Relaxed crystal structures

LiRaSF (P4/nmm), relaxed in r2SCAN:
{"group": "P4/nmm", "origin": 2, "cell": {"a": 4.27, "c": 9.316}, "sites": [["Li", "2a", 0.75, 0.25, 0], ["Ra", "2c", 0.25, 0.25, 0.3218], ["S", "2c", 0.25, 0.25, 0.8593], ["F", "2b", 0.75, 0.25, 0.5]]}

NaRaSF (P4/nmm), relaxed in r2SCAN:
{"group": "P4/nmm", "origin": 2, "cell": {"a": 4.411, "c": 9.85}, "sites": [["Na", "2a", 0.75, 0.25, 0], ["Ra", "2c", 0.25, 0.25, 0.3384], ["S", "2c", 0.25, 0.25, 0.8287], ["F", "2b", 0.75, 0.25, 0.5]]}

NaBaSF (P4/nmm), relaxed in r2SCAN:
{"group": "P4/nmm", "origin": 2, "cell": {"a": 4.316, "c": 9.687}, "sites": [["Na", "2a", 0.75, 0.25, 0], ["Ba", "2c", 0.25, 0.25, 0.3432], ["S", "2c", 0.25, 0.25, 0.8219], ["F", "2b", 0.75, 0.25, 0.5]]}
